Relaxed structures from a DFT study of AlMe2Cl adsorbed on GaAs(100)-(2×2), ending in As dimers with one H each

They can include metastable forms and reference structures, such as a clean host or a free molecule. Learned potentials proposed many of the starting structures, and made any amorphous part.

A slab (AlAs40C2ClGa32H14), relaxed in r2SCAN+rVV10 with the first 36 atoms held:
90
Lattice="11.2952 0 0 0 11.2952 0 0 0 35" pbc="T T F"
H 3.93 3.989 5
H 10.189 4.482 5
H 9.578 9.637 5
H 4.541 10.13 5
As 6.582 0.918 6.049
As 1.889 1.906 6.049
As 0.935 6.565 6.049
As 7.537 7.554 6.049
As 3.645 3.647 6.444
As 10.473 4.824 6.444
As 9.293 9.295 6.444
As 4.826 10.472 6.444
Ga 2.819 0.202 7.573
Ga 5.653 2.621 7.573
Ga 0.199 2.83 7.589
Ga 2.625 5.642 7.589
Ga 8.466 5.85 7.573
Ga 0.005 8.269 7.573
Ga 5.846 8.477 7.589
Ga 8.273 11.289 7.589
As 9.883 1.412 8.899
As 7.059 4.236 8.864
As 4.236 7.059 8.899
As 1.412 9.883 8.864
As 4.236 1.412 9.125
As 9.883 7.059 9.125
As 1.412 4.236 9.158
As 7.059 9.883 9.158
Ga 0 0 10.434
Ga 5.648 0 10.434
Ga 2.824 2.824 10.434
Ga 8.471 2.824 10.434
Ga 0 5.648 10.434
Ga 5.648 5.648 10.434
Ga 2.824 8.471 10.434
Ga 8.471 8.471 10.434
As 7.019 1.463 11.847
As 4.286 4.193 11.842
As 9.835 4.275 11.84
As 1.371 7.109 11.847
As 9.935 9.841 11.84
As 4.184 9.926 11.841
As 1.452 1.363 11.858
As 7.101 7.009 11.855
Ga 8.496 0.012 13.11
Ga 11.275 2.823 13.126
Ga 2.833 5.645 13.113
Ga 5.628 8.47 13.114
Ga 5.651 2.841 13.396
Ga 8.477 5.626 13.396
Ga 0.008 8.492 13.395
Ga 2.82 11.266 13.406
As 7.063 9.893 14.434
As 9.881 1.413 14.488
As 1.398 4.249 14.459
As 4.22 7.065 14.47
As 4.237 1.41 14.869
As 7.077 4.217 14.895
As 9.905 7.048 14.86
As 1.41 9.876 14.912
Ga 5.567 5.808 16.041
Ga 8.32 8.551 16.03
Ga 11.265 0.237 16.106
Ga 8.517 2.583 16.128
Ga 2.575 2.848 16.063
Ga 0.225 5.611 16.125
Ga 2.834 8.209 16.113
Ga 5.904 11.275 16.07
As 3.63 4.805 17.227
As 4.813 9.312 17.223
As 9.289 10.488 17.247
As 10.488 3.634 17.259
As 6.556 7.573 17.419
As 7.54 0.916 17.649
As 0.937 1.899 17.631
As 1.905 6.545 17.666
H 10.179 3.965 18.696
H 7.243 4.43 18.728
H 4 4.463 18.65
H 4.579 9.585 18.691
H 9.587 10.099 18.673
Cl 9.698 7.002 18.854
Al 7.648 6.814 19.639
C 7.139 4.92 19.703
H 6.105 4.78 20.03
H 7.775 4.364 20.401
H 7.465 9.152 20.684
C 7.222 8.136 21.006
H 6.16 8.122 21.269
H 7.782 7.95 21.928

A slab (AlAs40C2ClGa32H14), relaxed in r2SCAN+rVV10 with the first 36 atoms held:
90
Lattice="11.2952 0 0 0 11.2952 0 0 0 35" pbc="T T F"
H 3.93 3.989 5
H 10.189 4.482 5
H 9.578 9.637 5
H 4.541 10.13 5
As 6.582 0.918 6.049
As 1.889 1.906 6.049
As 0.935 6.565 6.049
As 7.537 7.554 6.049
As 3.645 3.647 6.444
As 10.473 4.824 6.444
As 9.293 9.295 6.444
As 4.826 10.472 6.444
Ga 2.819 0.202 7.573
Ga 5.653 2.621 7.573
Ga 0.199 2.83 7.589
Ga 2.625 5.642 7.589
Ga 8.466 5.85 7.573
Ga 0.005 8.269 7.573
Ga 5.846 8.477 7.589
Ga 8.273 11.289 7.589
As 9.883 1.412 8.899
As 7.059 4.236 8.864
As 4.236 7.059 8.899
As 1.412 9.883 8.864
As 4.236 1.412 9.125
As 9.883 7.059 9.125
As 1.412 4.236 9.158
As 7.059 9.883 9.158
Ga 0 0 10.434
Ga 5.648 0 10.434
Ga 2.824 2.824 10.434
Ga 8.471 2.824 10.434
Ga 0 5.648 10.434
Ga 5.648 5.648 10.434
Ga 2.824 8.471 10.434
Ga 8.471 8.471 10.434
As 1.455 1.362 11.847
As 4.284 4.196 11.84
As 9.833 4.279 11.84
As 7.1 7.01 11.847
As 9.935 9.839 11.841
As 4.185 9.924 11.842
As 7.018 1.462 11.854
As 1.372 7.108 11.858
Ga 8.496 0.006 13.115
Ga 11.283 2.823 13.109
Ga 2.849 5.653 13.127
Ga 5.62 8.456 13.114
Ga 5.654 2.856 13.396
Ga 8.464 5.628 13.394
Ga -0.001 8.495 13.406
Ga 2.814 11.27 13.396
As 1.413 4.234 14.449
As 7.065 9.868 14.433
As 9.895 1.415 14.471
As 4.25 7.045 14.498
As 4.218 1.428 14.857
As 7.049 4.257 14.898
As 9.877 7.057 14.874
As 1.411 9.884 14.908
Ga 5.805 11.21 16.013
Ga 11.279 0.257 16.1
Ga 8.548 2.669 16.061
Ga 2.585 2.871 16.096
Ga 0.237 5.614 16.076
Ga 2.846 8.22 16.095
Ga 8.212 8.485 16.082
Ga 5.616 5.874 16.156
As 10.496 3.649 17.247
As 4.814 9.284 17.23
As 9.306 10.452 17.221
As 3.629 4.831 17.258
As 7.56 0.891 17.419
As 0.933 1.91 17.649
As 1.883 6.565 17.633
As 6.565 7.569 17.666
H 10.136 3.977 18.674
H 3.933 4.49 18.695
H 4.503 9.685 18.652
H 9.551 10.188 18.689
Cl 6.99 4.024 18.864
H 4.48 1.506 18.983
Al 6.918 1.976 19.678
C 5.054 1.417 19.913
H 4.973 0.38 20.249
H 9.354 1.852 20.488
H 4.544 2.038 20.656
C 8.379 1.601 20.915
H 8.411 0.545 21.202
H 8.277 2.18 21.838

A slab (AlAs40C2ClGa32H14), relaxed in r2SCAN+rVV10 with the first 36 atoms held:
90
Lattice="11.2952 0 0 0 11.2952 0 0 0 35" pbc="T T F"
H 3.93 3.989 5
H 10.189 4.482 5
H 9.578 9.637 5
H 4.541 10.13 5
As 6.582 0.918 6.049
As 1.889 1.906 6.049
As 0.935 6.565 6.049
As 7.537 7.554 6.049
As 3.645 3.647 6.444
As 10.473 4.824 6.444
As 9.293 9.295 6.444
As 4.826 10.472 6.444
Ga 2.819 0.202 7.573
Ga 5.653 2.621 7.573
Ga 0.199 2.83 7.589
Ga 2.625 5.642 7.589
Ga 8.466 5.85 7.573
Ga 0.005 8.269 7.573
Ga 5.846 8.477 7.589
Ga 8.273 11.289 7.589
As 9.883 1.412 8.899
As 7.059 4.236 8.864
As 4.236 7.059 8.899
As 1.412 9.883 8.864
As 4.236 1.412 9.125
As 9.883 7.059 9.125
As 1.412 4.236 9.158
As 7.059 9.883 9.158
Ga 0 0 10.434
Ga 5.648 0 10.434
Ga 2.824 2.824 10.434
Ga 8.471 2.824 10.434
Ga 0 5.648 10.434
Ga 5.648 5.648 10.434
Ga 2.824 8.471 10.434
Ga 8.471 8.471 10.434
As 7.019 1.461 11.847
As 4.287 4.192 11.84
As 9.835 4.276 11.84
As 1.369 7.109 11.847
As 9.934 9.842 11.842
As 4.184 9.927 11.841
As 1.452 1.363 11.858
As 7.101 7.01 11.854
Ga 8.499 0.016 13.114
Ga 11.27 2.818 13.127
Ga 2.836 5.648 13.109
Ga 5.623 8.465 13.114
Ga 5.655 2.843 13.394
Ga 8.465 5.615 13.396
Ga 0.01 8.496 13.396
Ga 2.825 11.271 13.406
As 1.411 4.237 14.449
As 7.054 9.898 14.433
As 9.869 1.425 14.497
As 4.225 7.056 14.472
As 4.242 1.414 14.874
As 7.07 4.214 14.898
As 9.901 7.042 14.857
As 1.413 9.882 14.908
Ga 8.313 8.556 16.012
Ga 11.274 0.25 16.095
Ga 2.587 2.857 16.076
Ga 0.239 5.599 16.096
Ga 5.571 5.801 16.061
Ga 2.84 8.214 16.101
Ga 5.907 11.281 16.082
Ga 8.504 2.597 16.156
As 3.623 4.822 17.248
As 4.813 9.314 17.221
As 9.305 10.481 17.23
As 10.49 3.64 17.258
As 6.559 7.578 17.419
As 0.941 1.906 17.633
As 1.89 6.561 17.649
As 7.554 0.901 17.666
H 10.187 3.98 18.695
H 3.984 4.495 18.674
H 4.569 9.578 18.689
H 9.616 10.079 18.651
Cl 7.13 4.442 18.859
H 9.653 6.943 18.958
Al 7.216 6.49 19.672
C 9.084 7.041 19.89
H 9.173 8.081 20.219
H 4.789 6.625 20.507
H 9.595 6.423 20.635
C 5.77 6.868 20.925
H 5.747 7.923 21.217
H 5.878 6.284 21.845

A slab (AlAs40C2ClGa32H14), relaxed in r2SCAN+rVV10 with the first 36 atoms held:
90
Lattice="11.2952 0 0 0 11.2952 0 0 0 35" pbc="T T F"
H 3.93 3.989 5
H 10.189 4.482 5
H 9.578 9.637 5
H 4.541 10.13 5
As 6.582 0.918 6.049
As 1.889 1.906 6.049
As 0.935 6.565 6.049
As 7.537 7.554 6.049
As 3.645 3.647 6.444
As 10.473 4.824 6.444
As 9.293 9.295 6.444
As 4.826 10.472 6.444
Ga 2.819 0.202 7.573
Ga 5.653 2.621 7.573
Ga 0.199 2.83 7.589
Ga 2.625 5.642 7.589
Ga 8.466 5.85 7.573
Ga 0.005 8.269 7.573
Ga 5.846 8.477 7.589
Ga 8.273 11.289 7.589
As 9.883 1.412 8.899
As 7.059 4.236 8.864
As 4.236 7.059 8.899
As 1.412 9.883 8.864
As 4.236 1.412 9.125
As 9.883 7.059 9.125
As 1.412 4.236 9.158
As 7.059 9.883 9.158
Ga 0 0 10.434
Ga 5.648 0 10.434
Ga 2.824 2.824 10.434
Ga 8.471 2.824 10.434
Ga 0 5.648 10.434
Ga 5.648 5.648 10.434
Ga 2.824 8.471 10.434
Ga 8.471 8.471 10.434
As 7.019 1.461 11.847
As 4.287 4.192 11.84
As 9.835 4.276 11.84
As 1.369 7.11 11.847
As 9.934 9.842 11.842
As 4.185 9.927 11.841
As 1.452 1.363 11.858
As 7.101 7.01 11.855
Ga 8.499 0.015 13.114
Ga 11.269 2.817 13.126
Ga 2.836 5.649 13.108
Ga 5.623 8.465 13.115
Ga 5.655 2.844 13.394
Ga 8.465 5.615 13.397
Ga 0.009 8.496 13.396
Ga 2.825 11.271 13.405
As 1.411 4.237 14.448
As 7.054 9.897 14.434
As 9.869 1.424 14.497
As 4.225 7.055 14.471
As 4.242 1.414 14.872
As 7.07 4.214 14.899
As 9.901 7.042 14.858
As 1.413 9.882 14.908
Ga 8.314 8.556 16.015
Ga 11.273 0.25 16.095
Ga 2.587 2.856 16.073
Ga 0.24 5.598 16.094
Ga 5.571 5.803 16.061
Ga 2.84 8.214 16.099
Ga 5.907 11.282 16.081
Ga 8.504 2.596 16.155
As 3.623 4.819 17.245
As 4.811 9.316 17.218
As 9.306 10.481 17.232
As 10.491 3.639 17.257
As 6.556 7.581 17.421
As 0.942 1.905 17.632
As 1.892 6.559 17.648
As 7.553 0.902 17.666
H 10.188 3.981 18.694
H 3.983 4.488 18.672
H 4.565 9.58 18.686
H 9.617 10.08 18.654
Cl 7.143 4.461 18.865
H 9.576 7.013 19.195
Al 7.105 6.5 19.704
C 8.928 7.111 20.073
H 4.612 6.57 20.339
H 8.956 8.159 20.386
C 5.551 6.821 20.841
H 9.391 6.525 20.873
H 5.483 7.868 21.152
H 5.594 6.219 21.754

A slab (As40Ga32H8), relaxed in r2SCAN+rVV10 with the first 36 atoms held:
80
Lattice="11.2952 0 0 0 11.2952 0 0 0 31" pbc="T T F"
H 3.93 3.989 5
H 10.189 4.482 5
H 9.578 9.637 5
H 4.541 10.13 5
As 6.582 0.918 6.049
As 1.889 1.906 6.049
As 0.935 6.565 6.049
As 7.537 7.554 6.049
As 3.645 3.647 6.444
As 10.473 4.824 6.444
As 9.293 9.295 6.444
As 4.826 10.472 6.444
Ga 2.819 0.202 7.573
Ga 5.653 2.621 7.573
Ga 0.199 2.83 7.589
Ga 2.625 5.642 7.589
Ga 8.466 5.85 7.573
Ga 0.005 8.269 7.573
Ga 5.846 8.477 7.589
Ga 8.273 11.289 7.589
As 9.883 1.412 8.899
As 7.059 4.236 8.864
As 4.236 7.059 8.899
As 1.412 9.883 8.864
As 4.236 1.412 9.125
As 9.883 7.059 9.125
As 1.412 4.236 9.158
As 7.059 9.883 9.158
Ga 0 0 10.434
Ga 5.648 0 10.434
Ga 2.824 2.824 10.434
Ga 8.471 2.824 10.434
Ga 0 5.648 10.434
Ga 5.648 5.648 10.434
Ga 2.824 8.471 10.434
Ga 8.471 8.471 10.434
As 4.288 4.192 11.839
As 9.831 4.279 11.839
As 9.935 9.839 11.839
As 4.184 9.927 11.839
As 1.453 1.362 11.853
As 7.018 1.463 11.853
As 7.101 7.01 11.854
As 1.37 7.11 11.853
Ga 8.493 0.003 13.112
Ga 11.273 2.821 13.113
Ga 2.846 5.651 13.112
Ga 5.625 8.469 13.114
Ga 5.65 2.849 13.403
Ga 8.469 5.622 13.402
Ga 0.003 8.497 13.403
Ga 2.821 11.27 13.402
As 1.412 4.237 14.439
As 7.059 9.884 14.44
As 9.883 1.411 14.477
As 4.235 7.059 14.478
As 4.235 1.412 14.87
As 7.06 4.235 14.908
As 9.884 7.059 14.87
As 1.412 9.884 14.908
Ga 11.263 0.242 16.1
Ga 8.503 2.581 16.1
Ga 2.583 2.859 16.069
Ga 0.24 5.612 16.07
Ga 5.616 5.889 16.099
Ga 2.855 8.23 16.1
Ga 8.232 8.506 16.069
Ga 5.887 11.261 16.069
As 10.482 3.644 17.221
As 3.637 4.827 17.22
As 4.834 9.292 17.22
As 9.285 10.474 17.221
As 7.543 0.91 17.628
As 0.929 1.913 17.628
As 1.895 6.559 17.628
As 6.576 7.56 17.628
H 10.163 3.993 18.656
H 3.954 4.479 18.657
H 4.517 9.64 18.656
H 9.602 10.128 18.657
